Relaxed structures from a DFT study of S on Pt's site at the intrinsic stacking fault on (111) in Pt (Fm-3m)

They can include metastable forms and reference structures, such as a clean host or a free molecule. Learned potentials proposed many of the starting structures, and made any amorphous part.

A guest at one site (Pt131S), relaxed in r2SCAN:
132
Lattice="8.3613 -4.8274 0 0 9.6548 0 0 0 25.1164" pbc="T T T"
Pt 5.574 -3.137 2.236
Pt 1.396 -0.722 2.235
Pt 4.179 -0.722 2.235
Pt 6.963 -0.72 2.236
Pt 0.002 1.693 2.242
Pt 2.788 1.692 2.244
Pt 5.574 1.693 2.242
Pt 1.395 4.101 2.24
Pt 4.18 4.101 2.24
Pt 6.973 4.107 2.236
Pt 0.001 6.518 2.236
Pt 2.788 6.511 2.231
Pt 6.961 -3.787 4.523
Pt 2.788 -1.409 4.498
Pt 5.57 -1.377 4.521
Pt 8.348 -1.376 4.511
Pt 1.39 1.033 4.523
Pt 4.186 1.033 4.523
Pt 6.975 1.04 4.523
Pt 2.788 3.432 4.538
Pt 5.588 3.451 4.511
Pt 1.395 5.844 4.517
Pt 4.181 5.844 4.517
Pt 0.005 8.278 4.521
Pt 4.18 -2.061 6.787
Pt 6.97 -2.043 6.802
Pt 2.788 0.35 6.76
Pt -0.001 0.377 6.802
Pt 5.576 0.377 6.802
Pt 1.41 2.761 6.832
Pt 4.165 2.761 6.832
Pt 6.966 2.784 6.802
Pt 0.009 5.186 6.811
Pt 2.788 5.157 6.804
Pt 5.566 5.186 6.811
Pt 1.395 7.594 6.787
Pt 5.545 -2.711 9.085
Pt 8.325 -2.702 9.07
Pt 1.39 -0.321 9.078
Pt 4.185 -0.321 9.078
Pt 6.974 -0.303 9.086
Pt 5.611 2.126 9.07
Pt 1.412 4.469 9.074
Pt 4.164 4.469 9.074
Pt 6.962 4.525 9.086
Pt 0.03 6.944 9.085
Pt 2.788 6.879 9.067
S 2.788 1.505 9.494
Pt 6.967 -3.354 11.369
Pt 2.788 -1.015 11.409
Pt 5.585 -0.955 11.381
Pt 1.39 1.473 11.367
Pt 4.185 1.473 11.367
Pt 6.969 1.473 11.369
Pt 0.009 3.889 11.36
Pt 2.788 3.908 11.38
Pt 5.566 3.889 11.36
Pt 8.351 3.873 11.381
Pt 1.391 6.275 11.374
Pt 4.184 6.275 11.374
Pt 4.188 -1.573 13.677
Pt 6.976 -1.567 13.664
Pt 0.007 0.844 13.656
Pt 2.788 0.845 13.679
Pt 5.568 0.844 13.656
Pt 8.351 0.846 13.665
Pt 1.395 3.268 13.663
Pt 4.18 3.268 13.663
Pt 6.961 3.26 13.664
Pt 2.788 5.687 13.681
Pt 5.585 5.673 13.665
Pt 1.387 8.082 13.677
Pt 0.002 2.607 15.944
Pt 2.788 2.617 15.95
Pt 5.574 2.607 15.944
Pt 5.577 -2.212 15.953
Pt 1.386 0.202 15.954
Pt 4.189 0.202 15.954
Pt 6.98 0.195 15.959
Pt 8.359 2.615 15.953
Pt 1.395 5.032 15.954
Pt 4.18 5.032 15.954
Pt 6.956 5.022 15.959
Pt 2.788 7.452 15.962
Pt 6.97 -2.877 18.232
Pt 2.788 -0.461 18.235
Pt 5.578 -0.463 18.234
Pt 1.394 1.949 18.231
Pt 4.182 1.949 18.231
Pt 6.967 1.95 18.232
Pt 0.007 4.361 18.238
Pt 2.788 4.363 18.235
Pt 5.569 4.361 18.238
Pt 8.358 4.364 18.234
Pt 1.393 6.779 18.236
Pt 4.182 6.779 18.236
Pt 4.181 -1.135 20.515
Pt 6.968 -1.136 20.514
Pt 0.002 1.278 20.515
Pt 2.788 1.278 20.514
Pt 5.573 1.278 20.515
Pt 8.36 1.279 20.513
Pt 1.393 3.691 20.514
Pt 4.182 3.691 20.514
Pt 6.969 3.692 20.514
Pt 2.788 6.107 20.514
Pt 5.576 6.106 20.513
Pt 1.394 8.52 20.515
Pt 5.575 -1.807 22.793
Pt 1.393 0.606 22.798
Pt 4.182 0.606 22.798
Pt 6.968 0.606 22.793
Pt 0.002 3.02 22.794
Pt 2.788 3.02 22.792
Pt 5.573 3.02 22.794
Pt 1.394 5.435 22.792
Pt 4.181 5.435 22.792
Pt 6.968 5.433 22.793
Pt 0 7.848 22.793
Pt 2.788 7.847 22.794
Pt 6.971 -2.476 25.073
Pt 2.788 -0.061 25.072
Pt 5.579 -0.062 25.078
Pt 1.395 2.352 25.076
Pt 4.18 2.352 25.076
Pt 6.966 2.351 25.073
Pt 0.003 4.766 25.072
Pt 2.788 4.767 25.074
Pt 5.572 4.766 25.072
Pt 8.357 4.766 25.078
Pt 1.392 7.181 25.072
Pt 4.183 7.181 25.072

A guest at one site (Pt131S), relaxed in r2SCAN:
132
Lattice="8.3613 -4.8274 0 0 9.6548 0 0 0 25.1164" pbc="T T T"
Pt 5.554 -3.196 2.225
Pt 1.415 -0.77 2.206
Pt 4.197 -0.783 2.236
Pt 6.975 -0.796 2.239
Pt 0 1.62 2.248
Pt 2.808 1.632 2.225
Pt 5.584 1.631 2.237
Pt 1.386 4.032 2.239
Pt 4.164 4.045 2.236
Pt 6.946 4.057 2.206
Pt 0 6.452 2.229
Pt 2.778 6.459 2.237
Pt 0 8.082 4.415
Pt 6.952 -4.002 4.525
Pt 2.816 -1.588 4.51
Pt 5.596 -1.602 4.531
Pt 1.409 0.826 4.525
Pt 4.193 0.818 4.52
Pt 6.972 0.817 4.514
Pt 0 3.215 4.535
Pt 2.765 3.225 4.531
Pt 5.545 3.239 4.51
Pt 1.389 5.645 4.514
Pt 4.168 5.646 4.52
S 0 8.936 6.506
Pt 6.999 -2.46 6.797
Pt 4.227 -2.409 6.802
Pt 2.808 0.016 6.796
Pt 5.603 0.017 6.799
Pt 1.363 2.367 6.797
Pt 4.135 2.419 6.802
Pt 6.892 2.412 6.831
Pt 0 4.814 6.789
Pt 2.758 4.844 6.799
Pt 5.553 4.843 6.796
Pt 1.469 7.239 6.831
Pt 0 1.57 9.022
Pt 5.599 -3.222 9.06
Pt 1.392 -0.801 9.076
Pt 4.182 -0.802 9.062
Pt 6.975 -0.824 9.056
Pt 2.762 1.605 9.06
Pt 5.551 1.603 9.089
Pt 1.386 4.004 9.056
Pt 4.18 4.025 9.062
Pt 6.97 4.026 9.076
Pt 0 6.421 9.073
Pt 2.811 6.43 9.089
Pt 6.98 -4.031 11.346
Pt 1.382 0.797 11.346
Pt 5.586 -1.615 11.362
Pt 4.156 0.782 11.371
Pt 6.958 0.804 11.368
Pt 0 3.242 11.367
Pt 2.776 3.212 11.362
Pt 5.55 3.187 11.382
Pt 1.404 5.631 11.368
Pt 4.205 5.609 11.371
Pt 0 8.034 11.36
Pt 2.811 8.015 11.382
Pt 5.571 -3.213 13.69
Pt 1.394 -0.794 13.685
Pt 4.183 -0.799 13.7
Pt 6.969 -0.803 13.697
Pt 0 1.613 13.679
Pt 2.791 1.615 13.69
Pt 5.579 1.614 13.702
Pt 1.392 4.024 13.697
Pt 4.178 4.028 13.7
Pt 6.968 4.033 13.685
Pt 0 6.443 13.692
Pt 2.783 6.442 13.702
Pt 6.968 -4.019 15.984
Pt 2.784 -1.603 15.991
Pt 5.572 -1.606 15.991
Pt 1.393 0.808 15.984
Pt 4.182 0.81 15.993
Pt 6.97 0.805 15.992
Pt 0 3.216 15.988
Pt 2.789 3.221 15.991
Pt 5.578 3.224 15.991
Pt 1.392 5.633 15.992
Pt 4.18 5.637 15.993
Pt 0 8.05 15.985
Pt 4.18 -2.41 18.254
Pt 6.968 -2.412 18.251
Pt 0 0.002 18.25
Pt 2.786 0.003 18.253
Pt 5.574 0.003 18.255
Pt 1.394 2.415 18.251
Pt 4.182 2.417 18.254
Pt 6.969 2.415 18.253
Pt 0 4.828 18.254
Pt 2.787 4.831 18.255
Pt 5.576 4.83 18.253
Pt 1.392 7.243 18.253
Pt 5.574 -3.215 20.522
Pt 1.394 -0.804 20.523
Pt 4.18 -0.801 20.523
Pt 6.967 -0.803 20.522
Pt 0 1.61 20.52
Pt 2.787 1.612 20.522
Pt 5.574 1.612 20.525
Pt 1.394 4.024 20.522
Pt 4.181 4.026 20.523
Pt 6.967 4.024 20.523
Pt 0 6.437 20.523
Pt 2.787 6.439 20.525
Pt 6.967 -4.017 22.795
Pt 2.787 -1.604 22.799
Pt 5.574 -1.604 22.799
Pt 1.394 0.81 22.795
Pt 4.182 0.81 22.798
Pt 6.969 0.807 22.799
Pt 0 3.216 22.793
Pt 2.787 3.223 22.799
Pt 5.574 3.223 22.799
Pt 1.392 5.635 22.799
Pt 4.179 5.638 22.798
Pt 0 8.05 22.795
Pt 4.17 -2.396 25.07
Pt 6.966 -2.406 25.077
Pt 0 0.016 25.066
Pt 2.795 0.018 25.065
Pt 5.58 0.012 25.076
Pt 1.396 2.422 25.077
Pt 4.191 2.432 25.07
Pt 6.974 2.422 25.071
Pt 0 4.823 25.067
Pt 2.782 4.839 25.076
Pt 5.566 4.846 25.065
Pt 1.387 7.249 25.071

A guest at one site (Pt131S), relaxed in r2SCAN:
132
Lattice="8.3613 -4.8274 0 0 9.6548 0 0 0 25.1164" pbc="T T T"
Pt 8.332 -3.201 2.219
Pt 4.192 -0.821 2.226
Pt 6.978 -0.801 2.233
Pt 5.602 1.626 2.219
Pt 1.413 3.975 2.236
Pt 4.16 3.975 2.236
Pt 6.956 4.027 2.233
Pt 0.027 6.446 2.234
Pt 2.786 6.392 2.231
Pt 5.546 6.446 2.234
Pt 1.381 8.834 2.226
S 2.786 0.991 2.671
Pt 6.966 -4.017 4.51
Pt 5.584 -1.622 4.523
Pt 1.38 0.801 4.529
Pt 4.193 0.801 4.529
Pt 6.968 0.81 4.51
Pt 0.005 3.225 4.504
Pt 2.786 3.239 4.514
Pt 5.568 3.225 4.504
Pt 8.351 3.205 4.523
Pt 1.389 5.61 4.519
Pt 4.184 5.61 4.519
Pt 2.786 7.983 4.553
Pt 4.189 -2.417 6.807
Pt 6.975 -2.407 6.793
Pt 0.005 0.004 6.786
Pt 2.786 -0.003 6.814
Pt 5.568 0.004 6.786
Pt 8.349 0.005 6.795
Pt 1.396 2.429 6.794
Pt 4.177 2.429 6.794
Pt 6.959 2.42 6.793
Pt 2.786 4.846 6.817
Pt 5.585 4.832 6.795
Pt 1.384 7.238 6.807
Pt 5.577 -3.216 9.064
Pt 1.385 -0.798 9.067
Pt 4.188 -0.798 9.067
Pt 6.977 -0.809 9.069
Pt 0 1.606 9.058
Pt 2.786 1.618 9.066
Pt 5.573 1.606 9.058
Pt 8.357 1.612 9.064
Pt 1.393 4.03 9.068
Pt 4.18 4.03 9.068
Pt 6.958 4.018 9.069
Pt 2.786 6.453 9.077
Pt 2.786 -1.607 11.363
Pt 5.578 -1.609 11.36
Pt 1.392 0.804 11.363
Pt 4.181 0.804 11.363
Pt 6.969 0.802 11.359
Pt 0.006 3.214 11.367
Pt 2.786 3.219 11.368
Pt 5.567 3.214 11.367
Pt 8.356 3.218 11.36
Pt 1.393 5.633 11.365
Pt 4.18 5.633 11.365
Pt 6.965 5.63 11.359
Pt 5.573 -3.218 13.688
Pt 8.36 -3.218 13.692
Pt 1.394 -0.806 13.69
Pt 4.179 -0.806 13.69
Pt 6.965 -0.803 13.689
Pt 2.786 1.607 13.695
Pt 5.574 1.609 13.692
Pt 1.391 4.02 13.696
Pt 4.182 4.02 13.696
Pt 6.97 4.024 13.689
Pt 0 6.436 13.688
Pt 2.786 6.434 13.691
Pt 5.573 -1.611 15.985
Pt 8.36 -1.612 15.989
Pt 1.391 0.803 15.992
Pt 4.182 0.803 15.992
Pt 6.968 0.802 15.985
Pt 2.786 3.216 15.995
Pt 5.574 3.216 15.989
Pt 1.394 5.629 15.987
Pt 4.179 5.629 15.987
Pt 6.966 5.63 15.985
Pt 0 8.044 15.985
Pt 2.786 8.045 15.985
Pt 4.181 -2.415 18.247
Pt 1.392 7.24 18.247
Pt 6.968 -2.418 18.25
Pt 2.786 -0.002 18.253
Pt 5.577 -0.004 18.253
Pt 1.394 2.41 18.258
Pt 4.179 2.41 18.258
Pt 6.966 2.409 18.25
Pt 0.002 4.824 18.251
Pt 2.786 4.825 18.257
Pt 5.571 4.824 18.251
Pt 8.357 4.824 18.253
Pt 1.395 -0.805 20.52
Pt 4.178 -0.805 20.52
Pt 6.963 -0.803 20.517
Pt 0 1.608 20.525
Pt 2.786 1.606 20.534
Pt 5.572 1.608 20.525
Pt 1.394 4.017 20.53
Pt 4.179 4.017 20.53
Pt 6.972 4.024 20.517
Pt 0.002 6.435 20.52
Pt 2.786 6.426 20.515
Pt 5.571 6.435 20.52
Pt 6.958 -4.015 22.798
Pt 5.568 -1.603 22.797
Pt 8.347 -1.602 22.791
Pt 1.387 0.81 22.806
Pt 4.186 0.81 22.806
Pt 6.976 0.812 22.798
Pt 2.786 3.206 22.823
Pt 5.588 3.226 22.791
Pt 1.396 5.62 22.801
Pt 4.177 5.62 22.801
Pt 2.786 8.027 22.777
Pt 0.005 8.052 22.797
Pt 2.786 0.011 25.044
Pt 8.354 -4.812 25.071
Pt 6.966 -2.407 25.07
Pt 5.58 0.015 25.071
Pt 1.406 2.4 25.107
Pt 4.166 2.4 25.107
Pt 6.968 2.421 25.07
Pt 0.015 4.821 25.086
Pt 2.786 4.8 25.089
Pt 5.558 4.821 25.086
Pt 1.397 7.24 25.062
Pt 4.176 7.24 25.062

A guest at one site (Pt131S), relaxed in r2SCAN:
132
Lattice="8.3613 -4.8274 0 0 9.6548 0 0 0 25.1164" pbc="T T T"
S 0 9.041 0.402
Pt 5.58 -3.213 2.226
Pt 4.183 -0.8 2.231
Pt 6.963 -0.827 2.239
Pt 0 1.628 2.235
Pt 2.781 1.614 2.226
Pt 5.563 1.595 2.243
Pt 1.397 4 2.239
Pt 4.177 4.027 2.231
Pt 2.798 6.422 2.243
Pt 1.407 -0.811 2.254
Pt 6.953 4.016 2.254
Pt 0 6.372 2.274
Pt 6.97 -4.011 4.521
Pt 5.563 -1.608 4.52
Pt 1.391 0.816 4.521
Pt 4.173 0.808 4.52
Pt 6.96 0.798 4.532
Pt 0 3.233 4.543
Pt 2.797 3.22 4.52
Pt 5.577 3.218 4.512
Pt 1.401 5.625 4.532
Pt 4.187 5.635 4.52
Pt 0 8.04 4.541
Pt 2.783 8.046 4.512
Pt 6.967 -2.411 6.799
Pt 0 0.004 6.797
Pt 2.786 -0.007 6.789
Pt 5.571 -0.002 6.795
Pt 1.393 2.416 6.799
Pt 4.171 2.406 6.801
Pt 6.96 2.416 6.799
Pt 0 4.839 6.809
Pt 2.79 4.826 6.795
Pt 5.574 4.821 6.789
Pt 1.4 7.244 6.799
Pt 4.189 7.233 6.801
Pt 4.181 -0.81 9.059
Pt 6.967 -0.807 9.064
Pt 0 1.608 9.065
Pt 2.78 1.601 9.066
Pt 5.571 1.606 9.06
Pt 1.393 4.021 9.064
Pt 4.179 4.017 9.059
Pt 6.967 4.021 9.062
Pt 0 6.438 9.063
Pt 2.79 6.433 9.06
Pt 5.58 6.429 9.066
Pt 1.393 8.849 9.062
Pt 5.575 -1.613 11.359
Pt 1.392 0.799 11.364
Pt 4.179 0.799 11.356
Pt 6.966 0.801 11.357
Pt 0 3.216 11.363
Pt 2.785 3.214 11.359
Pt 5.572 3.212 11.358
Pt 1.394 5.628 11.357
Pt 4.182 5.626 11.356
Pt 6.968 5.626 11.364
Pt 0 8.04 11.361
Pt 2.788 8.039 11.358
Pt 4.18 -0.807 13.685
Pt 6.967 -0.808 13.687
Pt 0 1.606 13.693
Pt 2.789 1.607 13.687
Pt 5.575 1.607 13.684
Pt 1.393 4.019 13.687
Pt 4.18 4.021 13.685
Pt 6.967 4.021 13.691
Pt 0 6.433 13.685
Pt 2.785 6.434 13.684
Pt 5.572 6.434 13.687
Pt 1.394 8.848 13.691
Pt 2.789 -1.611 15.984
Pt 5.576 -1.611 15.983
Pt 1.393 0.803 15.989
Pt 4.18 0.802 15.982
Pt 6.967 0.804 15.98
Pt 0 3.215 15.988
Pt 2.784 3.216 15.983
Pt 5.572 3.217 15.984
Pt 1.393 5.632 15.98
Pt 4.181 5.629 15.982
Pt 6.967 5.63 15.989
Pt 0 8.045 15.985
Pt 4.176 -2.41 18.242
Pt 5.576 0.001 18.246
Pt 4.185 2.418 18.242
Pt 6.969 2.416 18.246
Pt 0 4.82 18.24
Pt 2.784 4.829 18.246
Pt 1.391 7.243 18.246
Pt 6.968 -2.418 18.255
Pt 0 0 18.26
Pt 2.786 0.002 18.251
Pt 1.392 2.41 18.255
Pt 5.574 4.829 18.251
Pt 5.56 -3.207 20.512
Pt 1.398 -0.796 20.528
Pt 4.188 -0.794 20.519
Pt 6.97 -0.813 20.522
Pt 0 1.601 20.544
Pt 2.8 1.62 20.512
Pt 5.579 1.618 20.517
Pt 1.391 4.014 20.522
Pt 4.172 4.033 20.519
Pt 6.962 4.031 20.528
Pt 0 6.421 20.498
Pt 2.782 6.446 20.517
Pt 2.793 -1.591 22.793
Pt 5.59 -1.612 22.808
Pt 1.379 0.794 22.828
Pt 4.181 0.815 22.791
Pt 6.971 0.808 22.783
Pt 0 3.195 22.81
Pt 2.771 3.216 22.808
Pt 5.568 3.237 22.793
Pt 1.389 5.636 22.783
Pt 4.179 5.642 22.791
Pt 6.981 5.621 22.828
Pt 0 8.061 22.766
Pt 6.987 -2.461 25.074
Pt 4.192 -2.407 25.07
Pt 2.816 0.019 25.057
Pt 5.602 0.013 25.071
Pt 1.373 2.366 25.074
Pt 4.169 2.42 25.07
Pt 6.956 2.401 25.065
Pt 0 4.784 25.07
Pt 2.758 4.84 25.071
Pt 5.544 4.846 25.057
Pt 1.404 7.228 25.065
